Relaxed surfaces of Pt7IrFO15 (P31)

Miller indices refer to the conventional cell with roughly a = 7.0 Å, c = 17.3 Å. A slab's termination, or an adsorbate's site, needn't be the most stable one. Unless it was free, the lattice is the bulk crystal's, which may come from another functional.

A (0001) slab (3 F, 3 Ir, 45 O and 21 Pt atoms), relaxed in r2SCAN with the first 30 atoms held:
72
Lattice="6.987 0 0 -3.4935 6.0509 0 0 0 30.5898" pbc="T T F"
O 5.088 0.432 12.012
O 0.572 2.388 11.965
O 4.809 3.482 12.027
O 2.921 1.702 12.902
F -0.061 4.691 12.877
O -2.963 5.919 12.861
O 2.316 4.022 13.82
Pt 2.252 0.076 13.891
Pt 0.587 2.961 13.897
Pt 4.064 3.03 13.855
Pt 2.296 6.041 13.871
O 5.813 1.99 14.002
O 4.032 0.249 14.848
O -1.749 4.395 14.777
O 1.342 1.476 14.968
O 0.569 3.803 15.712
O 3.052 5.628 15.717
O 3.49 2.684 15.769
Pt -1.204 4.043 16.636
Ir 0.551 0.99 16.719
Pt 4.052 0.993 16.71
O 5.811 2.007 16.705
Pt 2.317 4.02 16.722
O -1.207 6.045 16.877
O 1.567 2.424 17.728
O 4.069 4.191 17.714
O 1.14 5.353 17.666
O -0.151 0.525 18.563
O 4.053 1.679 18.603
F -0.539 3.653 18.578
F 0.632 3.877 7.094
O 3.441 2.671 7.158
O 3.047 5.647 7.209
O 2.306 0.023 7.941
O -1.168 2.04 7.888
Pt -1.162 4.047 8.12
Pt 0.551 0.952 8.193
Pt 4.05 1.106 8.151
Pt 2.428 4.036 8.163
O 1.681 2.385 9.128
O 1.172 5.396 9.065
O 4.125 4.194 9.18
O -0.49 3.649 10.029
O -0.21 0.552 10.063
O 4.083 1.709 10.087
O 2.319 0.012 10.827
Pt 0.617 5.067 10.915
Pt -1.164 2.036 11.037
Pt 2.323 2.045 10.994
Ir -2.906 5.066 11.013
O 2.35 4.07 11.163
O -1.154 6.043 19.48
Pt 5.814 1.924 19.575
Pt 2.33 2.006 19.574
Pt -2.897 5.032 19.581
Pt 0.622 5.059 19.623
O 2.352 4.036 19.82
O 0.566 2.312 20.478
O 4.778 3.373 20.519
O 5.07 0.413 20.646
O -2.952 5.862 21.443
O 2.973 1.701 21.456
O -0.064 4.614 21.456
Pt 2.352 0.005 22.43
Ir 5.753 0.027 22.41
Pt 0.652 2.934 22.43
Pt 4.154 3.126 22.403
O 2.357 4.07 22.625
O -1.137 1.999 22.691
O 4.108 0.161 23.369
O 1.291 1.372 23.41
O -1.806 4.447 23.394

A (0001) slab (3 F, 3 Ir, 45 O and 21 Pt atoms), relaxed in r2SCAN with the first 30 atoms held:
72
Lattice="6.987 0 0 -3.4935 6.0509 0 0 0 30.6804" pbc="T T F"
O 1.187 5.368 11.926
O 1.693 2.435 11.997
O 4.101 4.151 12.117
O -0.145 0.594 12.866
O 4.073 1.687 12.919
O -0.485 3.656 12.861
Pt 0.61 5.072 13.785
O 2.326 0.015 13.854
Pt -1.171 2.035 13.872
Pt 2.328 2.045 13.86
Ir -2.911 5.079 13.868
O 2.345 4.074 14.026
O 0.572 2.388 14.816
O 5.088 0.432 14.863
O 4.809 3.482 14.878
F -0.061 4.691 15.728
O -2.963 5.919 15.712
O 2.921 1.702 15.753
Pt 2.252 0.076 16.742
Pt 0.587 2.961 16.748
Pt 4.064 3.03 16.706
O 2.316 4.022 16.671
Pt 2.296 6.041 16.722
O 5.813 1.99 16.853
O -1.749 4.395 17.628
O 4.032 0.249 17.699
O 1.342 1.476 17.819
O 3.49 2.684 18.62
O 0.569 3.803 18.563
O 3.052 5.628 18.568
O -0.173 4.591 7.067
O 3.018 1.533 7.169
O -2.928 5.829 7.237
O 5.813 1.886 7.913
Pt 0.514 2.996 7.94
O 2.293 3.973 7.986
Pt -1.152 5.985 8.144
Pt 4.03 2.86 8.151
Ir 2.429 5.949 8.207
O 4.144 0.146 9.135
O 1.265 1.442 9.093
O -1.792 4.309 9.123
O 3.11 5.635 10.016
O 3.439 2.641 10.076
F 0.61 3.836 10.162
O -1.167 2.033 10.762
Pt 4.085 0.996 11
Pt 0.595 1.057 10.985
Pt -1.219 4.052 11.042
Pt 2.412 4.05 11.073
O 2.309 0.017 11.189
O 5.813 2.001 19.527
Pt -1.196 4.043 19.497
Ir 0.547 0.981 19.595
Pt 4.052 0.999 19.584
Pt 2.312 4.028 19.55
O -1.207 6.043 19.808
O 1.534 2.443 20.54
O 4.057 4.193 20.522
O 1.162 5.364 20.504
O -0.092 0.515 21.432
F -0.502 3.682 21.431
O 4.021 1.694 21.472
Pt 2.222 2.002 22.4
Pt -2.835 4.918 22.416
Pt 5.813 1.932 22.465
Pt 0.693 5.145 22.5
O 2.362 4.024 22.722
O -1.143 6.042 22.662
O 0.547 2.268 23.372
O 4.834 3.373 23.403
O 5.184 0.41 23.489

A (10-11) slab (6 F, 6 Ir, 90 O and 42 Pt atoms), relaxed in r2SCAN with the first 54 atoms held:
144
Lattice="6.987 0 0 3.4935 18.1432 0 0 0 24.9232" pbc="T T F"
O 7.556 9.73 10.92
O 4.08 15.802 10.865
Pt 0.59 1.698 11.008
Pt 4.085 1.675 11.026
O 4.073 3.703 11.033
Pt 2.328 4.709 11.009
Pt 5.816 4.717 11.023
O 7.559 5.725 11.005
Pt 4.064 7.721 11.03
Pt 5.783 10.68 11.002
Pt 7.623 13.819 11.014
Pt 5.841 16.806 11.042
Pt 7.574 7.738 11.108
Pt 2.317 10.754 11.053
Pt 4.101 13.775 11.061
Ir 9.348 16.797 11.055
O 4.069 11.746 11.222
O 7.598 17.804 11.238
O 6.608 0.268 12.024
O 2.311 1.482 12.013
O 6.842 3.289 12.045
O 2.921 6.379 11.964
O 3.49 9.41 11.994
F 6.448 12.381 12.018
O 9.344 13.571 12.029
O 6.902 15.385 12.03
O 5.813 7.513 12.059
O 4.68 1.977 12.936
O 2.326 4.027 12.921
O 5.088 5.117 12.865
O 8.329 8.252 12.866
O 5.811 10.067 12.944
O 8.554 11.17 12.893
O 4.756 14.145 12.944
O 9.331 16.116 12.94
O 5.275 17.133 12.947
O 7.518 5.73 13.679
Pt 4.103 3.631 13.835
Pt 2.252 6.77 13.827
F 7.587 17.792 13.82
Pt 2.271 0.712 13.873
Pt 5.926 0.707 13.871
Ir 7.569 3.711 13.856
Pt 5.79 6.722 13.901
Pt 4.052 9.734 13.902
Ir 7.538 9.741 13.907
O 4.053 11.747 13.887
Pt 9.318 12.755 13.897
O 7.549 13.735 13.89
Pt 7.581 15.703 13.899
Pt 4.101 15.782 13.899
O 4.032 7.729 13.983
Pt 5.795 12.758 13.996
O 0.607 1.751 14.147
O 4.694 10.288 7.115
O 1.286 4.104 7.176
O 5.829 5.959 7.234
O 1.566 7.113 7.179
O 2.364 11.934 7.222
O 5.009 13.127 7.217
O 8.288 16.2 7.189
O 5.175 1.033 7.25
O 5.871 17.953 7.255
O 4.102 3.825 7.939
O 4.013 7.757 7.87
O 7.52 9.767 7.895
O 7.566 13.758 7.908
O 4.069 15.715 7.93
F 0.649 1.655 8.044
Pt 5.684 8.897 8.027
Pt 7.586 5.658 8.133
Pt 5.67 2.639 8.18
Pt 2.396 2.849 8.161
Ir 4.183 5.814 8.199
Pt 2.213 8.667 8.177
Ir 4.041 11.763 8.158
Pt 7.644 11.753 8.176
Pt 5.789 14.66 8.175
Pt 9.265 14.819 8.16
Pt 4.225 17.638 8.214
Pt 7.607 17.773 8.199
O 6.414 4.275 9.135
O 2.393 5.521 9.128
F 6.858 7.398 9.144
O 5.795 11.511 9.143
O 3.455 1.361 9.153
O 3.005 10.35 9.176
O 3.357 13.344 9.2
O 6.559 16.32 9.197
O 9.404 17.48 9.208
O 1.614 3.109 10.047
O 4.777 6.131 10.016
O 1.355 0.111 10.052
O 5.838 1.831 10.051
O 2.325 8.003 10.1
O 5.214 9.051 10.069
O 8.132 12.11 10.137
O 5.855 13.998 10.095
O 8.783 15.136 10.197
F 3.368 5.315 14.703
O 2.987 2.317 14.815
O 5.84 3.591 14.811
O 2.952 14.429 14.822
O 3.503 17.45 14.827
O 6.572 8.333 14.851
O 2.258 9.655 14.858
O 6.797 11.275 14.931
O 5.845 15.454 14.881
O 5.201 1.125 15.715
O 1.296 4.08 15.706
O 8.294 16.159 15.727
O 5.793 18.04 15.726
O 5.753 5.962 15.826
O 1.735 7.102 15.754
O 4.638 10.039 15.82
O 9.279 12.068 15.796
O 5.112 13.233 15.802
Pt 2.403 2.642 16.719
Pt 5.891 2.791 16.714
Pt 2.324 8.73 16.738
Pt 4.1 11.828 16.75
Pt 7.478 11.772 16.743
Pt 9.394 14.738 16.745
Ir 5.871 14.928 16.739
Pt 3.987 17.835 16.73
Pt 7.584 17.839 16.711
Pt 7.581 5.706 16.754
Pt 5.85 8.651 16.751
O 0.601 1.71 16.949
O 4.105 3.746 16.941
O 7.552 13.82 16.914
Pt 4.02 5.746 16.961
O 4.05 7.725 17.033
O 7.562 9.727 16.996
O 4.119 15.818 17.01
O 3.436 1.297 17.679
O 6.576 4.307 17.717
O 6.949 7.327 17.709
O 5.802 11.552 17.716
O 3.428 13.412 17.746
O 6.607 16.394 17.682
O 9.301 17.59 17.694
O 2.292 5.53 17.816
F 3.04 10.39 17.794

A (10-10) slab (6 F, 6 Ir, 90 O and 42 Pt atoms), relaxed in r2SCAN with the first 52 atoms held:
144
Lattice="6.987 0 0 0 17.1045 0 0 0 26.2515" pbc="T T F"
O 3.114 4.704 11.036
O 3.052 13.261 11.065
O 1.187 6.62 11.325
O 1.14 15.21 11.34
Pt 0.636 0.038 11.615
Pt 0.61 8.479 11.621
Ir 4.076 8.561 11.614
Pt 4.101 0.012 11.674
F 6.926 10.421 12.002
O 6.902 1.853 12.051
O 5.275 3.807 12.332
O 5.238 12.321 12.298
O 4.101 6.811 12.542
O 4.069 15.258 12.502
Pt 2.433 5.734 12.63
Pt 5.765 5.74 12.631
O 2.345 8.72 12.619
O 2.357 0.143 12.654
O 2.344 2.846 12.664
O 2.316 11.364 12.672
Pt 5.783 14.18 12.65
Pt 2.317 14.267 12.673
F 0.6 4.719 12.935
O 0.569 13.256 12.89
O 6.502 7.555 13.037
F 6.448 16.122 13.041
O 4.809 9.571 13.211
O 4.756 0.989 13.326
Pt 0.594 2.777 13.706
Pt 4.101 2.852 13.68
Pt 0.587 11.441 13.732
Pt 4.064 11.4 13.664
O 3.507 4.744 14.023
O 3.49 13.313 14.009
O 1.693 6.691 14.258
O 0.572 9.509 14.306
O 1.567 15.273 14.269
O 0.562 0.918 14.354
Pt 2.328 8.553 14.648
O 5.849 3.018 14.71
O 5.818 5.663 14.658
Pt 5.816 8.565 14.659
O 5.813 11.546 14.703
O 5.811 14.249 14.686
Pt 2.331 17.101 14.688
Pt 5.795 0.033 14.78
O 2.918 1.91 15.013
O 4.073 7.612 15.006
O 2.921 10.446 14.991
O 4.053 16.147 15.014
O 1.342 12.512 15.217
O 1.323 3.855 15.264
O 1.245 9.483 7.291
O 1.265 1.001 7.36
O 5.935 10.317 7.387
O 3.891 9.045 7.679
Pt 0.733 2.812 7.844
O 3.992 0.539 7.902
Pt 0.64 11.209 7.858
O 0.219 4.616 7.954
Pt 4.214 10.961 8.034
O 0.122 13.036 8.033
O 4.993 6.517 8.092
Pt 5.676 8.283 8.09
Pt 4.308 2.455 8.23
O 5 15.079 8.215
Pt 5.721 16.817 8.538
O 2.508 3.065 8.648
O 2.385 5.737 8.59
Pt 2.233 8.452 8.558
Pt 2.265 17.055 8.634
O 6.15 1.82 8.684
O 0.439 7.509 8.744
O 2.417 11.565 8.651
O 2.389 14.104 8.669
O 0.522 15.949 8.718
O 4.833 12.529 9.064
O 4.962 4.022 9.175
Pt 0.63 5.675 9.568
Pt 4.07 5.758 9.609
Pt 0.614 14.154 9.613
Ir 4.021 14.25 9.619
O 3.381 7.595 10.05
O 3.362 16.076 10.078
O 1.517 1.115 10.22
O 1.476 9.565 10.177
O 0.641 3.878 10.501
Pt 5.75 11.423 10.488
O 0.551 12.378 10.5
O 5.861 0.003 10.637
O 5.826 5.908 10.611
O 5.779 14.357 10.615
Ir 2.366 2.875 10.679
Pt 5.848 2.892 10.656
O 5.811 8.642 10.725
O 4.012 10.387 10.733
Pt 2.294 11.394 10.654
O 4.083 1.862 10.833
Pt 0.606 5.675 15.625
Pt 4.099 5.711 15.671
Ir 0.569 14.281 15.677
Pt 4.023 14.28 15.687
O 6.845 7.534 16.081
O 6.759 16.035 16.178
O 5.057 1.081 16.293
O 5.091 9.589 16.279
O 4.013 12.403 16.43
O 4.131 3.831 16.489
O 2.333 5.808 16.591
O 2.237 14.495 16.586
O 2.277 8.483 16.668
Pt 5.805 11.431 16.722
Pt 2.264 11.469 16.694
O 2.305 17.029 16.712
Pt 2.371 2.884 16.773
Ir 5.868 2.885 16.804
O 0.566 1.914 16.929
O 6.457 4.733 16.962
O 6.613 13.273 17.038
O 0.529 10.454 17.1
O 4.662 6.663 17.35
O 4.647 15.221 17.384
Ir 0.504 8.542 17.597
Pt 4.092 0.082 17.708
Pt 4.086 8.517 17.681
Pt 0.529 17.081 17.698
F 3.282 10.388 18.128
O 3.315 1.817 18.174
O 1.821 3.95 18.367
O 1.742 12.469 18.38
O 5.63 2.813 18.526
Pt 5.275 13.645 18.457
Pt 2.385 5.82 18.62
O 0.64 6.812 18.591
O 5.843 8.631 18.603
O 5.811 0.187 18.661
O 5.712 11.782 18.697
O 0.703 15.384 18.687
Pt 5.961 5.877 18.754
Pt 2.218 14.233 18.807
O 3.017 7.608 19.064
F 3.06 16.292 19.194
F 4.192 5.009 19.262
O 3.816 13.767 19.641

A (01-11) slab (6 F, 6 Ir, 90 O and 42 Pt atoms), relaxed in r2SCAN with the first 58 atoms held:
144
Lattice="6.987 0 0 -3.4935 18.1432 0 0 0 27.1301" pbc="T T F"
O 4.08 3.827 11.449
O 4.101 9.072 11.427
O -0.485 9.939 11.645
O 3.342 0.903 11.745
O 5.84 1.983 11.925
Pt -1.222 8.092 11.868
Pt 2.433 8.087 11.869
O -1.174 14.258 11.885
Pt -2.935 17.143 11.921
Ir 0.551 17.152 11.921
O 1.342 15.34 12.048
O 5.275 6.171 12.23
O 0.572 12.204 12.19
F 0.6 7.232 12.495
O 2.921 13.316 12.524
O -0.085 4.235 12.617
Pt 0.636 2.378 12.811
Pt -1.171 11.432 12.837
Pt 2.328 11.417 12.831
O 2.286 17.634 12.808
Pt 4.101 2.374 12.876
O 2.344 5.376 12.865
O 1.693 9.532 13.085
O 1.14 0.465 13.197
O -2.955 15.636 13.244
O 3.507 7.618 13.512
O 4.073 10.65 13.483
O -0.442 16.679 13.588
Pt 2.252 14.792 13.727
O 2.357 2.824 13.756
Pt 4.101 5.72 13.821
O -1.169 8.696 13.805
Pt -1.197 14.801 13.814
Pt 0.594 5.658 13.87
O -1.899 12.902 14.018
O 4.756 3.845 14.107
O 4.069 0.898 14.277
O 0.531 13.89 14.266
F 6.448 1.892 14.496
O -0.145 10.965 14.531
O -1.138 6.22 14.736
Pt 0.59 9.075 14.724
O 2.326 12.089 14.747
Pt 2.317 0.02 14.769
Pt 4.085 9.069 14.753
Pt 2.29 18.074 14.776
O 1.323 7.194 14.979
O 0.562 4.122 15.1
O 1.745 16.204 15.064
O -2.924 17.283 15.31
O 2.918 5.277 15.391
F 3.433 14.314 15.418
O 2.311 9.539 15.642
Pt 2.331 3.364 15.723
Ir 0.582 12.432 15.673
Pt 4.103 12.356 15.707
O -1.178 15.426 15.735
Pt 5.795 3.429 15.798
O 5.821 3.436 7.422
O 0.236 5.598 7.816
O 2.397 6.899 8.125
Pt 0.54 3.783 8.286
O 1.207 1.929 8.376
Pt 4.218 3.688 8.375
O 3.806 16.366 8.43
F -0.946 17.948 8.683
O 3.639 9.06 8.763
O 2.386 4.223 9.092
Pt 0.764 6.999 9.056
Pt 4.069 7.216 9.074
O -1.088 10.33 9.099
Pt -1.493 15.959 9.115
O 3.951 1.937 9.192
O 4.886 5.342 9.217
O -1.889 14.113 9.307
O 0.348 15.184 9.435
Pt 2.175 15.765 9.445
F 0.148 12.355 9.612
O -0.45 3.135 9.906
O -1.113 7.621 9.893
Ir 4.282 10.366 9.932
O 2.366 13.67 9.855
Pt 2.188 1.35 9.978
Pt 5.705 1.251 9.964
Pt 0.683 10.415 9.992
O 1.436 17.57 10.122
O 1.355 8.552 10.23
O 0.468 0.42 10.47
O 0.604 5.651 10.583
O 3.166 6.54 10.808
O 2.44 10.908 10.803
O 3.578 15.684 10.751
Pt 0.589 13.807 10.942
Pt 4.091 13.758 10.945
Ir 2.347 4.747 10.973
Pt 5.829 4.724 10.966
O -1.149 16.865 10.985
O -2.186 11.882 11.119
O 1.747 2.835 11.246
O 1.582 1.488 15.963
O 4.678 10.501 15.997
O 4.151 7.647 16.182
O 4.035 2.542 16.32
O -0.423 8.64 16.424
O -0.028 17.695 16.384
O -1.142 12.96 16.488
Ir -1.096 6.777 16.6
Pt 0.605 15.789 16.64
O 5.799 0.651 16.689
Pt 2.415 6.793 16.727
O 1.382 13.905 16.736
Pt -2.894 15.832 16.68
O 5.065 5.009 16.751
O 0.677 11.069 17.139
O 0.607 6.163 17.403
O 3.1 11.998 17.468
O 2.345 16.292 17.54
Ir 0.582 0.994 17.65
O -0.253 2.78 17.554
O 2.228 3.919 17.647
Pt 2.385 10.122 17.583
Pt -1.027 10.216 17.631
Pt 3.98 1.041 17.697
O -2.21 17.281 17.746
O 1.857 8.293 17.914
O 4.19 14.361 18.075
O 3.432 6.189 18.328
F 4.181 9.429 18.34
Pt 0.395 4.453 18.36
O -0.22 15.301 18.365
Pt 4.049 4.319 18.484
Pt -0.928 13.403 18.522
O 2.207 1.342 18.569
Pt 2.374 13.663 18.599
O -1.455 11.57 18.869
O 4.407 2.508 18.955
O 0.621 17.693 19.123
O 6.597 0.619 19.228
O 5.776 4.721 19.307
O 0.72 12.882 19.263
Pt -1.112 16.714 19.446
Pt 2.53 16.925 19.509
O 2.076 15.035 19.878
O -2.721 16.587 20.325
